Relaxed structures: Im-3m Ta(110) on P-3m1 CaZn2As2(0001)

8 cells of Ta(110) on 4 of CaZn2As2(0001), with [3-31] along [1-100]; the film is strained by +0.9% and −4.4% in the plane and +2.1% along its normal. The learned potential PET-MAD placed the film on the substrate, for up to three pairs of terminations. DFT then relaxed up to 6 Å on each side of the interface, with the rest of the substrate held and the rest of the film rigid, and the same atoms of each slab alone.

The interface (As32Ca16Ta40Zn32), relaxed in r2SCAN+rVV10:
120
Lattice="0 7.1596 0 -8.2672 0 0 0 0 50.4" pbc="T T F"
Zn -6.2 1.195 6.638
Zn -2.067 1.195 6.638
Zn -4.133 4.774 6.638
Zn 0 4.774 6.638
As -4.136 2.387 7.011
As -0.003 2.387 7.011
As -6.203 5.967 7.011
As -2.07 5.967 7.011
Ca -8.265 0.005 8.951
Ca -4.131 0.005 8.951
Ca -6.198 3.585 8.951
Ca -2.064 3.585 8.951
As -6.2 1.193 10.752
As -2.067 1.193 10.752
As -4.134 4.773 10.752
As 0 4.773 10.752
Zn -4.134 2.386 11.519
Zn 0 2.386 11.519
Zn -6.2 5.966 11.519
Zn -2.067 5.966 11.519
Zn -6.2 1.193 13.333
Zn -2.067 1.193 13.333
Zn -4.134 4.773 13.333
Zn 0 4.773 13.333
As -4.134 2.386 14.106
As 0 2.386 14.106
As -6.2 5.966 14.106
As -2.067 5.966 14.106
Ca -4.134 0 15.908
Ca 0 0 15.908
Ca -6.2 3.58 15.908
Ca -2.067 3.58 15.908
As -6.2 1.193 17.71
As -2.067 1.193 17.71
As -4.134 4.773 17.71
As 0 4.773 17.71
Zn -4.134 2.386 18.482
Zn 0 2.386 18.482
Zn -6.2 5.966 18.482
Zn -2.067 5.966 18.482
Zn -6.2 1.193 20.296
Zn -2.067 1.193 20.296
Zn -4.134 4.773 20.296
Zn 0 4.773 20.296
As -4.134 2.386 21.068
As 0 2.386 21.068
As -6.2 5.966 21.068
As -2.067 5.966 21.068
Ca -4.134 0 22.87
Ca 0 0 22.87
Ca -6.2 3.58 22.87
Ca -2.067 3.58 22.87
As -6.2 1.193 24.672
As -2.067 1.193 24.672
As -4.134 4.773 24.672
As 0 4.773 24.672
Zn -4.134 2.386 25.445
Zn 0 2.386 25.445
Zn -6.2 5.966 25.445
Zn -2.067 5.966 25.445
Zn -6.2 1.193 27.259
Zn -2.067 1.193 27.259
Zn -4.134 4.773 27.259
Zn 0 4.773 27.259
As -8.265 2.389 28.037
As -4.143 2.395 28.034
As -6.204 5.938 28.012
As -2.057 5.96 28.017
Ca -4.187 7.12 29.732
Ca -2.063 3.627 29.839
Ca -8.177 7.132 29.783
Ca -6.233 3.604 29.902
As -2.071 1.09 31.186
As -6.146 1.321 31.749
As -4.172 4.725 31.878
Zn -6.165 6.14 32.144
Zn -0.159 2.099 32.223
As -8.254 4.717 32.23
Zn -3.843 2.208 32.302
Zn -2.201 6.143 32.35
Ta -7.295 0.429 34.323
Ta -2.071 1.287 34.251
Ta -3.156 3.993 34.356
Ta -6.217 4.831 34.431
Ta -4.201 6.646 34.367
Ta -5.248 2.143 34.524
Ta -0.06 3.11 34.605
Ta -0.994 5.79 34.642
Ta -5.718 7.11 36.731
Ta -0.575 0.839 36.764
Ta -3.64 1.73 36.763
Ta -6.759 2.626 36.836
Ta -1.609 3.559 36.811
Ta -4.673 4.411 36.76
Ta -2.655 6.232 36.798
Ta -7.753 5.309 36.852
Ta -7.277 0.4 39.186
Ta -2.11 1.294 39.186
Ta -5.211 2.189 39.186
Ta -0.044 3.084 39.186
Ta -3.144 3.979 39.186
Ta -6.244 4.874 39.186
Ta -1.077 5.769 39.186
Ta -4.177 6.664 39.186
Ta -0.56 0.85 41.584
Ta -3.66 1.745 41.584
Ta -6.76 2.64 41.584
Ta -1.593 3.535 41.584
Ta -4.693 4.43 41.584
Ta -7.793 5.325 41.584
Ta -2.626 6.22 41.584
Ta -5.727 7.115 41.584
Ta -7.279 0.403 43.843
Ta -2.112 1.298 43.843
Ta -5.212 2.193 43.843
Ta -0.045 3.088 43.843
Ta -3.145 3.982 43.843
Ta -6.245 4.877 43.843
Ta -1.078 5.772 43.843
Ta -4.178 6.667 43.843

The strained slab of Im-3m Ta(110) alone (Ta40), relaxed in r2SCAN+rVV10:
40
Lattice="0 7.1596 0 -8.2672 0 0 0 0 22.4" pbc="T T F"
Ta -7.271 0.381 6.535
Ta -2.104 1.275 6.535
Ta -5.204 2.17 6.535
Ta -0.037 3.065 6.535
Ta -3.138 3.96 6.535
Ta -6.237 4.855 6.535
Ta -1.07 5.75 6.535
Ta -4.171 6.645 6.535
Ta -0.554 0.828 8.838
Ta -3.654 1.723 8.838
Ta -6.754 2.618 8.838
Ta -1.587 3.513 8.838
Ta -4.687 4.408 8.838
Ta -7.787 5.303 8.838
Ta -2.62 6.198 8.838
Ta -5.72 7.093 8.838
Ta -7.271 0.38 11.202
Ta -2.104 1.275 11.202
Ta -5.204 2.17 11.202
Ta -0.037 3.065 11.202
Ta -3.137 3.96 11.202
Ta -6.237 4.855 11.202
Ta -1.07 5.75 11.202
Ta -4.17 6.645 11.202
Ta -0.553 0.831 13.6
Ta -3.653 1.726 13.6
Ta -6.753 2.621 13.6
Ta -1.586 3.516 13.6
Ta -4.686 4.411 13.6
Ta -7.787 5.306 13.6
Ta -2.62 6.2 13.6
Ta -5.72 7.095 13.6
Ta -7.272 0.384 15.859
Ta -2.105 1.278 15.859
Ta -5.205 2.173 15.859
Ta -0.038 3.068 15.859
Ta -3.138 3.963 15.859
Ta -6.239 4.858 15.859
Ta -1.072 5.753 15.859
Ta -4.172 6.648 15.859
